Relaxed structures: I41/amd TiO2(112) on Pnma CaSnO3(010)

1 cell of TiO2(112) on 1 of CaSnO3(010), with [1-10] along [001]; the film is strained by +4.1% and +2.9% in the plane and −3.9% along its normal. The learned potential PET-MAD placed the film on the substrate, for up to three pairs of terminations. DFT then relaxed up to 6 Å on each side of the interface, with the rest of the substrate held and the rest of the film rigid, and the same atoms of each slab alone.

The interface (10 Ca, 62 O, 10 Sn and 16 Ti atoms), relaxed in r2SCAN+rVV10:
98
Lattice="5.5101 0 0 0 5.6828 0 0 0 50.4" pbc="T T F"
O 3.226 2.615 6.89
O 5.038 5.455 6.892
Ca 2.883 0.353 7.08
Ca 5.385 3.196 7.08
O 1.038 1.751 8.456
O 1.718 4.591 8.457
Sn 0.018 0.011 8.848
Sn 2.738 2.852 8.847
O 3.804 1.102 9.269
O 4.463 3.944 9.269
O 0.571 0.222 10.822
Ca 5.439 2.531 10.836
O 2.184 3.063 10.822
Ca 2.826 5.372 10.836
O 3.842 1.141 12.365
O 4.423 3.982 12.365
Sn 0 0 12.791
Sn 2.755 2.841 12.791
O 1.087 1.7 13.216
O 1.668 4.542 13.216
Ca 2.678 0.306 14.762
O 3.325 2.624 14.762
Ca 0.077 3.147 14.762
O 4.94 5.465 14.762
O 1.087 1.7 16.308
O 1.668 4.542 16.308
Sn 0 0 16.733
Sn 2.755 2.841 16.733
O 3.842 1.141 17.159
O 4.423 3.982 17.159
O 0.57 0.218 18.705
Ca 5.433 2.535 18.705
O 2.185 3.059 18.705
Ca 2.832 5.377 18.705
O 3.848 1.145 20.239
O 4.417 3.987 20.239
Sn 2.758 2.839 20.669
Sn 5.508 5.681 20.669
O 1.092 1.694 21.095
O 1.663 4.536 21.095
Ca 2.662 0.304 22.646
O 3.355 2.617 22.637
Ca 0.093 3.146 22.646
O 4.91 5.458 22.637
O 1.128 1.65 24.109
O 1.626 4.492 24.109
Sn 0.019 0.033 24.569
Sn 2.736 2.874 24.568
O 3.705 1.02 25.006
O 4.56 3.86 25.006
O 2.899 2.82 26.568
O 5.367 5.661 26.569
Ti 3.669 1.101 27.001
Ti 4.596 3.942 27.001
O 4.928 2.157 27.79
O 3.338 4.998 27.79
O 2.104 1.249 28.323
O 0.651 4.091 28.324
Ti 0.812 2.4 29.203
Ti 1.944 5.241 29.203
O 0.593 0.525 30.083
O 2.164 3.366 30.082
O 4.894 2.63 30.526
O 3.371 5.472 30.526
Ti 4.784 0.849 31.426
Ti 3.484 3.69 31.426
O 3.388 1.912 32.334
O 4.877 4.751 32.331
O 0.631 1.154 32.766
O 2.12 3.993 32.764
Ti 2.029 2.215 33.668
Ti 0.729 5.056 33.668
O 2.122 0.434 34.574
O 0.633 3.278 34.576
O 3.386 2.52 35.009
O 4.875 5.359 35.006
Ti 3.484 0.739 35.911
Ti 4.784 3.581 35.911
O 4.877 1.8 36.816
O 3.388 4.644 36.819
O 2.12 1.042 37.249
O 0.631 3.886 37.251
Ti 0.729 2.105 38.154
Ti 2.029 4.947 38.154
O 0.606 0.337 39.042
O 2.147 3.176 39.041
O 4.882 2.444 39.477
O 3.379 5.286 39.481
Ti 4.683 0.644 40.375
Ti 3.583 3.484 40.377
O 3.378 1.764 41.339
O 4.884 4.603 41.341
O 0.547 1.076 41.64
O 2.203 3.915 41.638
Ti 1.778 1.956 42.567
Ti 0.972 4.797 42.565
O 1.975 0.415 43.518
O 0.778 3.259 43.523

The strained slab of I41/amd TiO2(112) alone (32 O and 16 Ti atoms), relaxed in r2SCAN+rVV10:
48
Lattice="5.5101 0 0 0 5.6828 0 0 0 30.72" pbc="T T F"
O 3.567 2.581 6.615
O 4.702 5.422 6.615
Ti 3.709 1.038 7.564
Ti 4.559 3.88 7.564
O 4.926 1.885 8.534
O 3.342 4.727 8.534
O 2.108 1.198 8.778
O 0.65 4.039 8.778
Ti 0.808 2.34 9.765
Ti 1.952 5.181 9.767
O 0.638 0.523 10.67
O 2.121 3.365 10.669
O 4.903 2.635 11.103
O 3.365 5.477 11.104
Ti 4.786 0.857 11.995
Ti 3.486 3.699 11.995
O 3.39 1.92 12.903
O 4.879 4.76 12.901
O 0.633 1.162 13.336
O 2.122 4.002 13.333
Ti 2.031 2.223 14.238
Ti 0.731 5.065 14.238
O 2.124 0.443 15.143
O 0.635 3.286 15.146
O 3.388 2.528 15.578
O 4.877 5.368 15.576
Ti 3.486 0.748 16.48
Ti 4.786 3.589 16.48
O 4.879 1.809 17.386
O 3.39 4.652 17.388
O 2.122 1.051 17.818
O 0.633 3.894 17.821
Ti 0.731 2.114 18.723
Ti 2.031 4.955 18.723
O 0.608 0.346 19.612
O 2.149 3.185 19.611
O 4.884 2.453 20.047
O 3.381 5.295 20.05
Ti 4.685 0.653 20.945
Ti 3.585 3.493 20.946
O 3.38 1.773 21.908
O 4.886 4.612 21.911
O 0.549 1.085 22.209
O 2.205 3.924 22.208
Ti 1.78 1.965 23.137
Ti 0.974 4.806 23.135
O 1.977 0.424 24.087
O 0.78 3.268 24.092

The interface (10 Ca, 62 O, 10 Sn and 16 Ti atoms), relaxed in r2SCAN+rVV10:
98
Lattice="5.5101 0 0 0 5.6828 0 0 0 50.4" pbc="T T F"
O 3.768 1.106 6.932
O 4.495 3.949 6.931
Sn 5.419 0.029 7.343
Sn 2.847 2.871 7.343
O 1.173 1.613 7.681
O 1.582 4.454 7.682
Ca 2.654 0.288 9.214
Ca 0.101 3.129 9.214
O 3.332 2.624 9.297
O 4.933 5.465 9.297
O 1.091 1.69 10.8
O 1.663 4.531 10.802
Sn 2.755 2.835 11.255
Sn 0 5.676 11.256
O 3.842 1.141 11.679
O 4.423 3.982 11.679
O 0.57 0.218 13.225
Ca 5.433 2.535 13.225
O 2.185 3.059 13.225
Ca 2.832 5.377 13.225
O 3.842 1.141 14.77
O 4.423 3.982 14.77
Sn 0 0 15.196
Sn 2.755 2.841 15.196
O 1.087 1.7 15.621
O 1.668 4.542 15.621
Ca 2.678 0.306 17.167
O 3.325 2.624 17.167
Ca 0.077 3.147 17.167
O 4.94 5.465 17.167
O 1.087 1.7 18.713
O 1.668 4.542 18.713
Sn 0 0 19.139
Sn 2.755 2.841 19.139
O 3.842 1.141 19.564
O 4.423 3.982 19.564
O 0.534 0.211 21.101
Ca 5.449 2.545 21.111
O 2.22 3.052 21.101
Ca 2.816 5.386 21.111
O 3.833 1.141 22.731
O 4.431 3.982 22.731
Sn 0.036 0.022 23.094
Sn 2.719 2.863 23.094
O 1.008 1.801 23.327
O 1.747 4.641 23.328
Ca 2.898 0.317 24.853
Ca 5.368 3.161 24.852
O 3.208 2.56 25.144
O 5.056 5.401 25.144
O 0.894 1.646 26.056
O 1.856 4.486 26.054
Ti 2.115 2.829 26.884
Ti 0.643 5.673 26.884
O 2.165 0.8 27.83
O 0.598 3.637 27.839
O 4.795 0.07 28.153
O 3.474 2.913 28.151
Ti 3.431 1.09 29.144
Ti 4.839 3.93 29.142
O 4.874 2.186 30.046
O 3.39 5.03 30.046
O 2.111 1.426 30.491
O 0.64 4.268 30.495
Ti 0.729 2.462 31.39
Ti 2.029 5.303 31.39
O 0.633 0.683 32.298
O 2.122 3.522 32.296
O 4.875 2.765 32.728
O 3.386 5.608 32.731
Ti 4.784 0.986 33.633
Ti 3.484 3.827 33.633
O 3.388 2.049 34.541
O 4.877 4.888 34.538
O 0.631 1.291 34.973
O 2.12 4.131 34.971
Ti 2.029 2.352 35.875
Ti 0.729 5.193 35.875
O 2.122 0.572 36.781
O 0.633 3.415 36.783
O 3.386 2.657 37.216
O 4.875 5.497 37.213
Ti 3.484 0.877 38.118
Ti 4.784 3.718 38.118
O 4.902 1.948 39.006
O 3.361 4.791 39.007
O 2.127 1.216 39.442
O 0.624 4.058 39.445
Ti 0.828 2.256 40.341
Ti 1.928 5.099 40.34
O 0.623 0.536 41.303
O 2.129 3.375 41.306
O 4.958 2.687 41.602
O 3.302 5.531 41.604
Ti 4.533 0.728 42.532
Ti 3.727 3.569 42.53
O 3.533 2.031 43.487
O 4.73 4.87 43.482
